Relaxed surfaces of AlSnPt (F-43m)

Miller indices refer to the conventional cell with roughly a = 6.2 Å. A slab's termination, or an adsorbate's site, needn't be the most stable one. Unless it was free, the lattice is the bulk crystal's, which may come from another functional.

A (111) slab (4 Al, 4 Pt and 4 Sn atoms), relaxed in PBEsol with the first 6 atoms held:
12
Lattice="4.3519 0 0 -2.176 3.7689 0 0 0 26.7167" pbc="T T F"
Al 2.176 1.256 10.693
Pt 0 0 11.582
Sn 0 2.513 12.47
Al 0 0 14.247
Pt 0 2.513 15.135
Sn 2.176 1.256 16.023
Al 0 2.513 7.415
Pt 2.176 1.256 8.063
Sn 0 0 8.901
Al 0 2.513 17.827
Pt 2.176 1.256 18.649
Sn 0 0 19.573

A (110) slab (7 Al, 7 Pt and 7 Sn atoms), relaxed in PBEsol:
21
Lattice="4.3519 0 0 0 6.1546 0 0 0 27.3358" pbc="T T F"
Sn 0 6.014 6.892
Pt 2.176 1.481 7.281
Al 0 2.88 7.357
Al 2.176 0.014 9.298
Sn 2.176 3.138 9.339
Pt 0 4.674 9.331
Sn 0 0.067 11.485
Pt 2.176 1.594 11.505
Al 0 3.123 11.511
Al 2.176 0.058 13.668
Sn 2.176 3.144 13.668
Pt 0 4.681 13.668
Pt 2.176 1.594 15.831
Al 0 3.123 15.825
Sn 0 0.067 15.851
Al 2.176 0.014 18.037
Sn 2.176 3.138 17.997
Pt 0 4.674 18.005
Al 0 2.88 19.978
Pt 2.176 1.481 20.055
Sn 0 6.014 20.444

A (331) slab (10 Al, 10 Pt and 10 Sn atoms), relaxed in PBEsol with the first 12 atoms held:
30
Lattice="4.3519 0 0 2.176 9.4848 0 0 0 27.6935" pbc="T T F"
Al 4.352 3.994 11.376
Pt 2.176 2.496 11.729
Sn 4.352 0.998 12.082
Al 2.176 7.488 12.788
Pt 4.352 5.99 13.141
Sn 2.176 4.493 13.494
Al 2.176 1.498 14.2
Pt 0 0 14.553
Sn 4.352 7.987 14.906
Al 4.352 4.992 15.612
Pt 2.176 3.494 15.965
Sn 4.352 1.997 16.318
Al 4.351 2.536 7.645
Sn 2.176 9.058 7.583
Pt 2.175 1.252 7.73
Al 2.175 6.398 8.654
Pt 4.352 4.932 8.918
Sn 2.176 3.463 9.229
Al 2.174 0.389 10.027
Pt 2.175 8.469 10.364
Sn 4.351 6.96 10.644
Al 2.174 8.532 17.09
Pt 4.35 7.046 17.381
Sn 2.176 5.539 17.649
Al 2.175 2.448 18.438
Pt 4.353 1.005 18.795
Sn 4.355 8.959 19.335
Al 4.349 5.77 19.645
Pt 2.172 4.431 20.027
Sn 4.347 2.974 20.638

A (100) slab (10 Al, 10 Pt and 10 Sn atoms), relaxed in PBEsol:
30
Lattice="6.1546 0 0 0 6.1546 0 0 0 29.6664" pbc="T T F"
Pt 1.539 4.616 7.529
Sn 5.918 0.241 8.414
Sn 3.314 2.836 8.414
Al 0.157 3.231 8.922
Al 2.921 6.001 8.922
Pt 1.539 1.539 10.206
Pt 4.616 4.616 10.195
Al 6.146 0.006 11.641
Al 3.086 3.071 11.641
Sn 0.002 3.082 11.794
Sn 3.076 6.15 11.794
Pt 4.616 1.539 13.282
Pt 1.539 4.616 13.298
Al 3.078 0 14.833
Sn 6.148 0 14.833
Sn 3.083 3.077 14.833
Al 6.154 3.077 14.833
Pt 1.539 1.539 16.368
Pt 4.616 4.616 16.384
Sn 3.076 0.005 17.873
Sn 0.002 3.073 17.873
Al 3.086 3.084 18.025
Al 6.146 6.148 18.025
Pt 4.616 1.539 19.471
Pt 1.539 4.616 19.46
Al 2.921 0.153 20.744
Al 0.157 2.924 20.744
Sn 3.314 3.318 21.253
Sn 5.918 5.914 21.253
Pt 1.539 1.539 22.138
